Relaxed structures from a DFT study of Ag on Pt's site at the coherent twin boundary on (111) in Pt (Fm-3m)

They can include metastable forms and reference structures, such as a clean host or a free molecule. Learned potentials proposed many of the starting structures, and made any amorphous part.

A guest at one site (AgPt191), relaxed in r2SCAN:
192
Lattice="8.3613 -4.8274 0 0 9.6548 0 0 0 36.4897" pbc="T T T"
Pt 5.574 -3.218 2.237
Pt 1.395 -0.804 2.236
Pt 4.179 -0.804 2.236
Pt 6.963 -0.802 2.233
Pt 0.001 1.61 2.236
Pt 2.787 1.609 2.241
Pt 5.573 1.61 2.236
Pt 1.393 4.021 2.236
Pt 4.181 4.021 2.236
Pt 6.973 4.026 2.233
Pt 0 6.437 2.237
Pt 2.787 6.431 2.233
Pt 6.971 -4.019 4.512
Pt 5.569 -1.608 4.512
Pt 8.35 -1.602 4.498
Pt 1.395 0.805 4.517
Pt 4.18 0.805 4.517
Pt 6.964 0.808 4.512
Pt 2.787 3.217 4.517
Pt 5.586 3.225 4.498
Pt 1.392 5.627 4.512
Pt 4.182 5.627 4.512
Pt 0.005 8.047 4.512
Pt 2.787 8.032 4.498
Pt 4.18 -2.411 6.782
Pt 6.971 -2.414 6.782
Pt 0.004 0.002 6.789
Pt 2.787 -0.004 6.78
Pt 5.57 0.002 6.789
Pt 1.39 2.416 6.78
Pt 4.184 2.416 6.78
Pt 6.965 2.413 6.782
Pt 0.002 4.825 6.782
Pt 2.787 4.823 6.789
Pt 5.572 4.825 6.782
Pt 1.395 7.244 6.782
Pt 5.574 -3.218 9.085
Pt 8.347 -3.215 9.085
Pt 4.185 -0.818 9.085
Pt 6.965 -0.803 9.085
Ag 2.787 1.609 9.085
Pt 5.588 1.612 9.085
Pt 1.384 4.034 9.085
Pt 4.19 4.034 9.085
Pt 6.97 4.024 9.085
Pt 0 6.437 9.085
Pt 2.787 6.433 9.085
Pt 1.389 8.837 9.085
Pt 4.18 -2.411 11.388
Pt 6.971 -2.414 11.388
Pt 0.004 0.002 11.382
Pt 2.787 -0.004 11.391
Pt 5.57 0.002 11.382
Pt 1.39 2.416 11.391
Pt 4.184 2.416 11.391
Pt 6.965 2.413 11.388
Pt 0.002 4.825 11.388
Pt 2.787 4.823 11.382
Pt 5.572 4.825 11.388
Pt 1.395 7.244 11.388
Pt 6.971 -4.019 13.658
Pt 5.569 -1.608 13.658
Pt 8.35 -1.602 13.673
Pt 1.395 0.805 13.654
Pt 4.18 0.805 13.654
Pt 6.964 0.808 13.658
Pt 2.787 3.217 13.654
Pt 5.586 3.225 13.673
Pt 1.392 5.627 13.658
Pt 4.182 5.627 13.658
Pt 0.005 8.047 13.658
Pt 2.787 8.032 13.673
Pt 5.574 -3.218 15.934
Pt 1.395 -0.804 15.934
Pt 4.179 -0.804 15.934
Pt 6.963 -0.802 15.938
Pt 0.001 1.61 15.934
Pt 2.787 1.609 15.929
Pt 5.573 1.61 15.934
Pt 1.393 4.021 15.934
Pt 4.181 4.021 15.934
Pt 6.973 4.026 15.938
Pt 0 6.437 15.934
Pt 2.787 6.431 15.938
Pt 4.181 -2.413 18.211
Pt 6.968 -2.414 18.211
Pt 2.787 0 18.209
Pt 5.575 0 18.208
Pt 1.394 2.414 18.209
Pt 4.18 2.414 18.209
Pt 6.968 2.413 18.211
Pt 0.001 4.828 18.211
Pt 2.787 4.828 18.208
Pt 5.574 4.828 18.211
Pt 8.36 4.827 18.208
Pt 1.393 7.242 18.211
Pt 6.968 -4.023 20.486
Pt 2.787 -1.609 20.485
Pt 5.574 -1.609 20.486
Pt 1.393 0.804 20.483
Pt 4.181 0.804 20.483
Pt 6.968 0.804 20.486
Pt 0 3.218 20.485
Pt 2.787 3.219 20.483
Pt 5.574 3.218 20.485
Pt 1.394 5.632 20.486
Pt 4.181 5.632 20.486
Pt 0 8.046 20.486
Pt 5.574 -3.218 22.76
Pt 1.393 -0.804 22.758
Pt 4.181 -0.804 22.758
Pt 6.968 -0.805 22.76
Pt 0.001 1.609 22.758
Pt 2.787 1.609 22.758
Pt 5.574 1.609 22.758
Pt 1.394 4.023 22.758
Pt 4.18 4.023 22.758
Pt 6.967 4.023 22.76
Pt 0 6.437 22.76
Pt 2.787 6.437 22.76
Pt 4.181 -2.413 25.03
Pt 6.968 -2.414 25.03
Pt 0 0 25.029
Pt 2.787 0 25.029
Pt 5.574 0 25.029
Pt 1.394 2.414 25.029
Pt 4.181 2.414 25.029
Pt 6.968 2.414 25.03
Pt 0 4.827 25.03
Pt 2.787 4.827 25.029
Pt 5.574 4.827 25.03
Pt 1.393 7.241 25.03
Pt 6.968 -4.023 27.33
Pt 2.787 -1.609 27.33
Pt 5.574 -1.609 27.33
Pt 1.393 0.804 27.33
Pt 4.181 0.804 27.33
Pt 6.968 0.805 27.33
Pt 0 3.218 27.33
Pt 2.787 3.218 27.33
Pt 5.574 3.218 27.33
Pt 1.393 5.632 27.33
Pt 4.181 5.632 27.33
Pt 0 8.046 27.33
Pt 4.181 -2.413 29.631
Pt 6.968 -2.414 29.631
Pt 0 0 29.631
Pt 2.787 0 29.631
Pt 5.574 0 29.631
Pt 1.394 2.414 29.631
Pt 4.181 2.414 29.631
Pt 6.968 2.414 29.631
Pt 0 4.827 29.631
Pt 2.787 4.827 29.631
Pt 5.574 4.827 29.631
Pt 1.393 7.241 29.631
Pt 5.574 -3.218 31.9
Pt 1.393 -0.804 31.902
Pt 4.181 -0.804 31.902
Pt 6.968 -0.805 31.901
Pt 0.001 1.609 31.902
Pt 2.787 1.609 31.903
Pt 5.574 1.609 31.902
Pt 1.394 4.023 31.902
Pt 4.18 4.023 31.902
Pt 6.967 4.023 31.901
Pt 0 6.437 31.9
Pt 2.787 6.437 31.901
Pt 6.968 -4.023 34.174
Pt 2.787 -1.609 34.175
Pt 5.574 -1.609 34.174
Pt 1.393 0.804 34.178
Pt 4.181 0.804 34.178
Pt 6.968 0.804 34.174
Pt 0 3.218 34.175
Pt 2.787 3.219 34.178
Pt 5.574 3.218 34.175
Pt 1.394 5.632 34.174
Pt 4.181 5.632 34.174
Pt 0 8.046 34.174
Pt 4.181 -2.413 36.449
Pt 6.968 -2.414 36.449
Pt 6.968 2.413 36.449
Pt 0.001 4.828 36.449
Pt 5.574 4.828 36.449
Pt 1.393 7.242 36.449
Pt 2.787 0 36.452
Pt 5.575 0 36.452
Pt 1.394 2.414 36.452
Pt 4.18 2.414 36.452
Pt 2.787 4.828 36.452
Pt 8.36 4.827 36.452

A guest at one site (AgPt191), relaxed in r2SCAN:
192
Lattice="8.3613 -4.8274 0 0 9.6548 0 0 0 36.4897" pbc="T T T"
Pt 5.562 -3.211 2.223
Pt 1.392 -0.804 2.246
Pt 4.177 -0.8 2.237
Pt 6.966 -0.81 2.237
Pt 0 1.608 2.246
Pt 2.799 1.616 2.223
Pt 5.58 1.61 2.237
Pt 1.395 4.017 2.237
Pt 4.185 4.027 2.237
Pt 6.969 4.024 2.246
Pt 0 6.422 2.223
Pt 2.781 6.438 2.237
Pt 6.966 -4.022 4.512
Pt 2.786 -1.608 4.518
Pt 5.579 -1.612 4.509
Pt 1.395 0.806 4.512
Pt 4.176 0.802 4.509
Pt 6.968 0.81 4.509
Pt 0 3.217 4.518
Pt 2.782 3.215 4.509
Pt 5.576 3.219 4.518
Pt 1.394 5.638 4.509
Pt 4.186 5.629 4.509
Pt 0 8.044 4.512
Pt 4.184 -2.415 6.78
Pt 6.966 -2.407 6.786
Ag 0 0 6.814
Pt 2.794 -0.002 6.786
Pt 5.574 0 6.778
Pt 1.396 2.421 6.786
Pt 4.178 2.412 6.78
Pt 6.963 2.408 6.786
Pt 0 4.831 6.78
Pt 2.787 4.827 6.778
Pt 5.567 4.826 6.786
Pt 1.398 7.236 6.786
Pt 5.582 -3.223 9.08
Pt 1.413 -0.816 9.105
Pt 4.184 -0.805 9.082
Pt 6.967 -0.802 9.082
Pt 0 1.631 9.105
Pt 2.78 1.605 9.08
Pt 5.572 1.607 9.082
Pt 1.395 4.026 9.082
Pt 4.178 4.022 9.082
Pt 6.949 4.012 9.105
Pt 0 6.445 9.08
Pt 2.789 6.434 9.082
Pt 4.174 -2.41 11.383
Pt 6.961 -2.415 11.394
Pt 0 0 11.383
Pt 2.79 0.007 11.394
Pt 5.574 0 11.387
Pt 1.401 2.412 11.394
Pt 4.187 2.418 11.383
Pt 6.972 2.408 11.394
Pt 0 4.82 11.383
Pt 2.787 4.827 11.387
Pt 5.572 4.834 11.394
Pt 1.389 7.235 11.394
Pt 6.969 -4.023 13.662
Pt 2.785 -1.608 13.66
Pt 5.571 -1.609 13.66
Pt 1.393 0.804 13.662
Pt 4.182 0.807 13.66
Pt 6.969 0.802 13.66
Pt 0 3.216 13.66
Pt 2.79 3.218 13.66
Pt 5.576 3.219 13.66
Pt 1.392 5.629 13.66
Pt 4.179 5.635 13.66
Pt 0 8.047 13.662
Pt 5.573 -3.218 15.935
Pt 1.394 -0.805 15.935
Pt 4.181 -0.804 15.933
Pt 6.968 -0.805 15.933
Pt 0 1.609 15.935
Pt 2.788 1.61 15.935
Pt 5.574 1.609 15.933
Pt 1.394 4.023 15.933
Pt 4.181 4.023 15.933
Pt 6.968 4.023 15.935
Pt 0 6.436 15.935
Pt 2.787 6.436 15.933
Pt 4.18 -2.414 18.21
Pt 6.968 -2.414 18.209
Pt 0 0 18.21
Pt 2.787 0 18.209
Pt 5.574 0 18.209
Pt 1.394 2.414 18.209
Pt 4.181 2.414 18.21
Pt 6.968 2.414 18.209
Pt 0 4.827 18.21
Pt 2.787 4.827 18.209
Pt 5.574 4.827 18.209
Pt 1.394 7.241 18.209
Pt 6.968 -4.023 20.485
Pt 2.787 -1.609 20.484
Pt 5.574 -1.609 20.484
Pt 1.393 0.804 20.485
Pt 4.181 0.804 20.484
Pt 6.968 0.805 20.484
Pt 0 3.218 20.484
Pt 2.787 3.218 20.484
Pt 5.574 3.218 20.484
Pt 1.394 5.632 20.484
Pt 4.181 5.632 20.484
Pt 0 8.046 20.485
Pt 5.574 -3.218 22.758
Pt 1.394 -0.805 22.759
Pt 4.18 -0.804 22.758
Pt 6.968 -0.805 22.758
Pt 0 1.609 22.759
Pt 2.787 1.609 22.758
Pt 5.575 1.609 22.758
Pt 1.394 4.023 22.758
Pt 4.181 4.023 22.758
Pt 6.968 4.023 22.759
Pt 0 6.436 22.758
Pt 2.787 6.437 22.758
Pt 4.18 -2.414 25.028
Pt 6.968 -2.414 25.029
Pt 0 0 25.03
Pt 2.787 0 25.029
Pt 5.574 0 25.028
Pt 1.394 2.413 25.029
Pt 4.181 2.414 25.028
Pt 6.968 2.414 25.029
Pt 0 4.827 25.028
Pt 2.787 4.827 25.028
Pt 5.574 4.828 25.029
Pt 1.393 7.241 25.029
Pt 6.967 -4.023 27.331
Pt 2.787 -1.609 27.33
Pt 5.574 -1.609 27.328
Pt 1.394 0.805 27.331
Pt 4.181 0.805 27.328
Pt 6.968 0.804 27.328
Pt 0 3.218 27.33
Pt 2.787 3.218 27.328
Pt 5.574 3.218 27.33
Pt 1.393 5.632 27.328
Pt 4.18 5.632 27.328
Pt 0 8.045 27.331
Pt 4.182 -2.414 29.629
Pt 6.969 -2.414 29.631
Pt 0 0 29.633
Pt 2.787 -0.001 29.631
Pt 5.574 0 29.628
Pt 1.393 2.414 29.631
Pt 4.179 2.413 29.629
Pt 6.967 2.415 29.631
Pt 0 4.829 29.629
Pt 2.787 4.827 29.628
Pt 5.575 4.827 29.631
Pt 1.394 7.242 29.631
Pt 5.575 -3.219 31.9
Pt 1.394 -0.805 31.905
Pt 4.181 -0.805 31.899
Pt 6.968 -0.804 31.899
Pt 0 1.61 31.905
Pt 2.787 1.609 31.9
Pt 5.574 1.609 31.899
Pt 1.393 4.023 31.899
Pt 4.18 4.022 31.899
Pt 6.967 4.023 31.905
Pt 0 6.437 31.9
Pt 2.788 6.437 31.899
Pt 6.968 -4.023 34.177
Pt 2.789 -1.61 34.176
Pt 5.575 -1.609 34.172
Pt 1.393 0.804 34.177
Pt 4.18 0.804 34.172
Pt 6.967 0.805 34.172
Pt 0 3.22 34.176
Pt 2.786 3.218 34.172
Pt 5.573 3.217 34.176
Pt 1.394 5.633 34.172
Pt 4.181 5.631 34.172
Pt 0 8.046 34.177
Pt 4.176 -2.411 36.446
Pt 6.968 -2.416 36.45
Pt 2.785 0.001 36.45
Pt 5.574 0 36.449
Pt 1.394 2.412 36.45
Pt 4.185 2.416 36.446
Pt 6.97 2.415 36.45
Pt 0 4.822 36.446
Pt 2.787 4.827 36.449
Pt 5.576 4.828 36.45
Pt 1.392 7.242 36.45
Pt 0 0 36.459

A guest at one site (AgPt191), relaxed in r2SCAN:
192
Lattice="8.3613 -4.8274 0 0 9.6548 0 0 0 36.4897" pbc="T T T"
Pt 5.577 -3.22 2.238
Pt 8.356 -3.215 2.228
Pt 4.178 -0.803 2.244
Pt 6.97 -0.806 2.238
Pt 2.793 1.612 2.228
Pt 5.572 1.608 2.238
Pt 1.394 4.019 2.244
Pt 4.178 4.021 2.238
Pt 6.971 4.025 2.244
Pt 0 6.439 2.238
Pt 2.787 6.439 2.238
Pt 1.394 8.844 2.228
Pt 5.573 -1.609 4.514
Pt 8.358 -1.604 4.513
Ag 1.394 0.805 4.508
Pt 4.187 0.805 4.513
Pt 6.968 0.805 4.514
Pt 2.791 3.223 4.513
Pt 5.575 3.219 4.514
Pt 8.359 3.213 4.513
Pt 1.394 5.631 4.514
Pt 4.181 5.632 4.514
Pt 6.962 5.633 4.513
Pt 2.79 8.04 4.513
Pt 4.177 -2.412 6.786
Pt 6.97 -2.415 6.78
Pt 2.791 -0.002 6.791
Pt 5.571 0.002 6.786
Pt 1.394 2.418 6.791
Pt 4.179 2.413 6.78
Pt 6.972 2.416 6.786
Pt 0 4.823 6.786
Pt 2.787 4.823 6.786
Pt 5.578 4.83 6.786
Pt 8.358 4.825 6.791
Pt 1.394 7.243 6.78
Pt 1.394 -0.801 9.08
Pt 4.199 -0.815 9.102
Pt 6.977 -0.806 9.087
Pt 0.003 1.607 9.08
Pt 2.784 1.607 9.08
Pt 5.568 1.602 9.087
Pt 8.358 1.618 9.087
Pt 1.394 4.044 9.102
Pt 4.171 4.021 9.087
Pt 6.95 4.012 9.102
Pt 2.79 6.446 9.087
Pt 5.58 6.429 9.087
Pt 4.183 -2.415 11.393
Pt 6.97 -2.415 11.388
Pt 0 0 11.385
Pt 2.787 0 11.385
Pt 5.577 -0.001 11.393
Pt 1.394 2.414 11.385
Pt 4.179 2.412 11.388
Pt 6.965 2.412 11.393
Pt 0 4.83 11.393
Pt 2.787 4.83 11.393
Pt 5.572 4.826 11.393
Pt 1.394 7.244 11.388
Pt 6.969 -4.023 13.659
Pt 2.787 -1.608 13.659
Pt 5.575 -1.61 13.662
Pt 1.394 0.805 13.656
Pt 4.18 0.804 13.659
Pt 6.968 0.805 13.66
Pt 0.001 3.218 13.659
Pt 2.786 3.218 13.659
Pt 5.573 3.218 13.662
Pt 1.394 5.633 13.662
Pt 4.181 5.632 13.66
Pt 0 8.047 13.659
Pt 5.574 -3.218 15.934
Pt 1.394 -0.804 15.933
Pt 4.18 -0.804 15.933
Pt 6.968 -0.804 15.934
Pt 0 1.609 15.933
Pt 2.787 1.609 15.933
Pt 5.574 1.609 15.934
Pt 1.394 4.022 15.933
Pt 4.181 4.023 15.934
Pt 6.968 4.023 15.933
Pt 0 6.436 15.934
Pt 2.787 6.436 15.934
Pt 4.18 -2.414 18.209
Pt 6.968 -2.414 18.209
Pt 0 0 18.208
Pt 2.787 0 18.208
Pt 5.574 0 18.209
Pt 1.394 2.414 18.208
Pt 4.181 2.414 18.209
Pt 6.968 2.414 18.209
Pt 0 4.827 18.209
Pt 2.787 4.827 18.209
Pt 5.574 4.828 18.209
Pt 1.394 7.241 18.209
Pt 6.968 -4.023 20.484
Pt 2.787 -1.609 20.484
Pt 5.574 -1.609 20.484
Pt 1.394 0.805 20.484
Pt 4.181 0.804 20.484
Pt 6.968 0.805 20.484
Pt 0 3.218 20.484
Pt 2.787 3.218 20.484
Pt 5.574 3.218 20.484
Pt 1.394 5.632 20.484
Pt 4.181 5.632 20.484
Pt 0 8.046 20.484
Pt 5.574 -3.218 22.758
Pt 1.394 -0.804 22.758
Pt 4.181 -0.805 22.758
Pt 6.968 -0.805 22.758
Pt 0 1.609 22.758
Pt 2.787 1.609 22.758
Pt 5.574 1.609 22.758
Pt 1.394 4.023 22.758
Pt 4.181 4.023 22.758
Pt 6.968 4.023 22.758
Pt 0 6.437 22.758
Pt 2.787 6.437 22.758
Pt 4.181 -2.414 25.028
Pt 6.968 -2.414 25.029
Pt 0 0 25.029
Pt 2.787 0 25.029
Pt 5.574 0 25.028
Pt 1.394 2.414 25.029
Pt 4.18 2.413 25.029
Pt 6.968 2.414 25.028
Pt 0 4.827 25.028
Pt 2.787 4.827 25.028
Pt 5.574 4.827 25.028
Pt 1.394 7.242 25.029
Pt 6.968 -4.023 27.33
Pt 2.787 -1.609 27.33
Pt 5.575 -1.609 27.329
Pt 1.394 0.805 27.33
Pt 4.18 0.804 27.33
Pt 6.968 0.805 27.328
Pt 0 3.218 27.33
Pt 2.787 3.218 27.33
Pt 5.574 3.218 27.329
Pt 1.394 5.633 27.329
Pt 4.181 5.632 27.328
Pt 0 8.046 27.33
Pt 4.181 -2.414 29.629
Pt 6.968 -2.414 29.63
Pt 0 0 29.632
Pt 2.787 0 29.632
Pt 5.574 0 29.629
Pt 1.394 2.414 29.632
Pt 4.181 2.414 29.63
Pt 6.968 2.414 29.629
Pt 0 4.827 29.629
Pt 2.787 4.827 29.629
Pt 5.574 4.827 29.629
Pt 1.394 7.241 29.63
Pt 5.574 -3.219 31.899
Pt 1.394 -0.804 31.901
Pt 4.182 -0.805 31.902
Pt 6.968 -0.804 31.899
Pt 0 1.609 31.901
Pt 2.787 1.609 31.901
Pt 5.574 1.609 31.899
Pt 1.394 4.024 31.902
Pt 4.18 4.023 31.899
Pt 6.967 4.022 31.902
Pt 0 6.437 31.899
Pt 2.788 6.437 31.899
Pt 6.969 -4.022 34.174
Pt 2.786 -1.609 34.174
Pt 5.57 -1.606 34.171
Pt 1.394 0.805 34.178
Pt 4.179 0.806 34.174
Pt 6.968 0.805 34.175
Pt 0 3.217 34.174
Pt 2.787 3.217 34.174
Pt 5.579 3.221 34.171
Pt 1.394 5.627 34.171
Pt 4.181 5.632 34.175
Pt 0.002 8.046 34.174
Pt 6.954 -2.406 36.437
Pt 4.194 2.422 36.437
Pt 1.394 7.225 36.437
Pt 0.001 0.001 36.455
Pt 2.786 0.001 36.455
Pt 5.57 0.004 36.452
Pt 8.359 -0.006 36.452
Pt 1.394 2.413 36.455
Pt 6.974 2.415 36.452
Pt 2.789 4.822 36.452
Pt 5.578 4.832 36.452
Pt 4.175 7.242 36.452

A guest at one site (AgPt191), relaxed in r2SCAN:
192
Lattice="8.3613 -4.8274 0 0 9.6548 0 0 0 36.4897" pbc="T T T"
Pt 5.574 -3.218 2.239
Pt 8.355 -3.218 2.239
Pt 4.184 -0.81 2.239
Pt 6.967 -0.804 2.239
Ag 2.787 1.609 2.237
Pt 5.58 1.609 2.239
Pt 1.39 4.028 2.239
Pt 4.184 4.028 2.239
Pt 6.968 4.023 2.239
Pt 0 6.437 2.239
Pt 2.787 6.436 2.239
Pt 1.391 8.845 2.239
Pt 6.971 -4.021 4.514
Pt 2.787 -1.606 4.508
Pt 5.571 -1.607 4.514
Pt 1.389 0.802 4.522
Pt 4.185 0.802 4.522
Pt 6.965 0.806 4.514
Pt 0.002 3.217 4.508
Pt 2.787 3.223 4.522
Pt 5.572 3.217 4.508
Pt 1.394 5.629 4.514
Pt 4.18 5.629 4.514
Pt 0.003 8.048 4.514
Pt 4.182 -2.408 6.784
Pt 6.972 -2.418 6.784
Pt 2.787 0.001 6.782
Pt 5.587 -0.007 6.799
Pt 1.394 2.413 6.782
Pt 4.18 2.413 6.782
Pt 6.964 2.409 6.784
Pt 0.006 4.826 6.784
Pt 2.787 4.842 6.799
Pt 5.569 4.826 6.784
Pt 8.348 4.82 6.799
Pt 1.392 7.247 6.784
Pt 5.574 -3.218 9.086
Pt 1.394 -0.804 9.089
Pt 4.18 -0.804 9.089
Pt 6.969 -0.806 9.091
Pt 0.001 1.609 9.089
Pt 2.787 1.609 9.085
Pt 5.573 1.609 9.089
Pt 1.394 4.022 9.089
Pt 4.18 4.022 9.089
Pt 6.966 4.022 9.091
Pt 0 6.437 9.086
Pt 2.787 6.438 9.091
Pt 4.18 -2.414 11.388
Pt 6.968 -2.413 11.388
Pt 0.001 0 11.39
Pt 2.787 0 11.388
Pt 5.574 0 11.39
Pt 1.394 2.414 11.388
Pt 4.181 2.414 11.388
Pt 6.968 2.414 11.388
Pt 0 4.827 11.388
Pt 2.787 4.827 11.39
Pt 5.575 4.827 11.388
Pt 1.394 7.241 11.388
Pt 6.968 -4.022 13.659
Pt 2.787 -1.61 13.659
Pt 5.573 -1.609 13.659
Pt 1.394 0.805 13.659
Pt 4.18 0.805 13.659
Pt 6.967 0.805 13.659
Pt -0.001 3.219 13.659
Pt 2.787 3.218 13.659
Pt 5.575 3.219 13.659
Pt 1.393 5.631 13.659
Pt 4.181 5.631 13.659
Pt 0.001 8.046 13.659
Pt 5.574 -3.218 15.932
Pt 1.394 -0.805 15.933
Pt 4.181 -0.805 15.933
Pt 6.968 -0.804 15.933
Pt 0 1.609 15.933
Pt 2.787 1.609 15.933
Pt 5.574 1.609 15.933
Pt 1.393 4.023 15.933
Pt 4.181 4.023 15.933
Pt 6.968 4.023 15.933
Pt 0 6.437 15.932
Pt 2.787 6.436 15.933
Pt 4.181 -2.414 18.208
Pt 6.968 -2.414 18.208
Pt 0 0 18.208
Pt 2.787 0 18.208
Pt 5.574 0 18.208
Pt 1.393 2.414 18.208
Pt 4.181 2.414 18.208
Pt 6.968 2.414 18.208
Pt 0 4.827 18.208
Pt 2.787 4.827 18.208
Pt 5.574 4.827 18.208
Pt 1.393 7.241 18.208
Pt 6.968 -4.023 20.484
Pt 2.787 -1.609 20.484
Pt 5.574 -1.609 20.484
Pt 1.394 0.805 20.484
Pt 4.181 0.805 20.484
Pt 6.968 0.804 20.484
Pt 0 3.218 20.484
Pt 2.787 3.218 20.484
Pt 5.574 3.218 20.484
Pt 1.394 5.632 20.484
Pt 4.181 5.632 20.484
Pt 0 8.046 20.484
Pt 5.574 -3.218 22.757
Pt 1.394 -0.804 22.758
Pt 4.181 -0.804 22.758
Pt 6.968 -0.805 22.757
Pt 0 1.609 22.758
Pt 2.787 1.609 22.758
Pt 5.574 1.609 22.758
Pt 1.394 4.023 22.758
Pt 4.181 4.023 22.758
Pt 6.968 4.023 22.757
Pt 0 6.437 22.757
Pt 2.787 6.437 22.757
Pt 4.18 -2.414 25.027
Pt 6.968 -2.413 25.027
Pt 0.001 0 25.028
Pt 2.787 0 25.029
Pt 5.573 0 25.028
Pt 1.394 2.414 25.029
Pt 4.18 2.414 25.029
Pt 6.968 2.414 25.027
Pt 0 4.827 25.027
Pt 2.787 4.826 25.028
Pt 5.574 4.827 25.027
Pt 1.394 7.241 25.027
Pt 6.968 -4.023 27.328
Pt 2.787 -1.609 27.328
Pt 5.574 -1.609 27.328
Pt 1.393 0.804 27.331
Pt 4.181 0.804 27.331
Pt 6.968 0.805 27.328
Pt 0 3.218 27.328
Pt 2.787 3.218 27.331
Pt 5.574 3.218 27.328
Pt 1.394 5.632 27.328
Pt 4.181 5.632 27.328
Pt 0 8.046 27.328
Pt 4.181 -2.413 29.628
Pt 6.968 -2.414 29.628
Pt 2.787 0 29.63
Pt 5.575 -0.001 29.63
Pt 1.394 2.414 29.63
Pt 4.181 2.414 29.63
Pt 6.968 2.413 29.628
Pt 0.001 4.828 29.628
Pt 2.787 4.829 29.63
Pt 5.574 4.828 29.628
Pt 8.36 4.827 29.63
Pt 1.393 7.242 29.628
Pt 5.574 -3.218 31.9
Pt 1.395 -0.804 31.899
Pt 4.179 -0.804 31.899
Pt 6.963 -0.802 31.897
Pt 0.001 1.61 31.899
Pt 2.787 1.609 31.904
Pt 5.573 1.61 31.899
Pt 1.393 4.021 31.899
Pt 4.181 4.021 31.899
Pt 6.972 4.025 31.897
Pt 0 6.437 31.9
Pt 2.787 6.431 31.897
Pt 6.972 -4.018 34.176
Pt 5.568 -1.608 34.176
Pt 8.348 -1.601 34.161
Pt 1.394 0.805 34.179
Pt 4.18 0.805 34.179
Pt 6.964 0.809 34.176
Pt 2.787 3.217 34.179
Pt 5.588 3.226 34.161
Pt 1.392 5.626 34.176
Pt 4.183 5.626 34.176
Pt 0.006 8.047 34.176
Pt 2.787 8.03 34.161
Pt 2.787 -0.006 36.443
Pt 1.388 2.417 36.443
Pt 4.186 2.417 36.443
Pt 4.181 -2.411 36.452
Pt 6.97 -2.415 36.452
Pt 0.003 0.002 36.457
Pt 5.571 0.002 36.457
Pt 6.965 2.412 36.452
Pt 0.003 4.826 36.452
Pt 2.787 4.824 36.457
Pt 5.572 4.826 36.452
Pt 1.394 7.244 36.452
